Relaxed crystal structures

Au2SiO3 (P212121), relaxed in r2SCAN:
{"group": "P2_12_12_1", "cell": {"a": 5.231, "b": 5.993, "c": 10.913}, "sites": [["Au", "4a", -0.1157, -0.1254, 0.2439], ["Au", "4a", 0.1866, 0.1632, 0.6384], ["Si", "4a", -0.0743, 0.6361, 0.5541], ["O", "4a", 0.1465, 0.8774, 0.9737], ["O", "4a", 0.3126, 0.2974, 0.9812], ["O", "4a", -0.0005, 0.6764, 0.6982]]}

Au2SnO3 (P212121), relaxed in r2SCAN:
{"group": "P2_12_12_1", "cell": {"a": 5.245, "b": 6.682, "c": 10.877}, "sites": [["Au", "4a", 0.0299, 0.128, 0.2587], ["Au", "4a", 0.1714, 0.132, 0.6336], ["Sn", "4a", 0.0573, 0.6127, 0.5624], ["O", "4a", 0.0975, 0.86, 0.9864], ["O", "4a", 0.0945, 0.3653, 0.9956], ["O", "4a", 0.109, 0.6303, 0.741]]}

Au2GeO3 (P212121), relaxed in r2SCAN:
{"group": "P2_12_12_1", "cell": {"a": 5.233, "b": 6.22, "c": 10.749}, "sites": [["Au", "4a", 0.0293, 0.1251, 0.2577], ["Au", "4a", 0.1612, 0.1402, 0.6348], ["Ge", "4a", -0.0091, 0.6333, 0.5595], ["O", "4a", 0.1444, 0.8814, 0.9741], ["O", "4a", 0.2048, 0.3519, 0.9862], ["O", "4a", 0.0677, 0.6576, 0.7178]]}

Au2SnO3 (P212121), relaxed in r2SCAN:
{"group": "P2_12_12_1", "cell": {"a": 5.172, "b": 6.489, "c": 11.213}, "sites": [["Au", "4a", -0.0109, -0.1315, 0.2282], ["Au", "4a", 0.084, 0.1678, 0.6196], ["Sn", "4a", -0.1409, 0.6324, 0.5846], ["O", "4a", 0.2637, 0.8487, 0.9564], ["O", "4a", 0.3371, 0.3699, 0.9735], ["O", "4a", 0.0958, 0.6853, 0.7226]]}
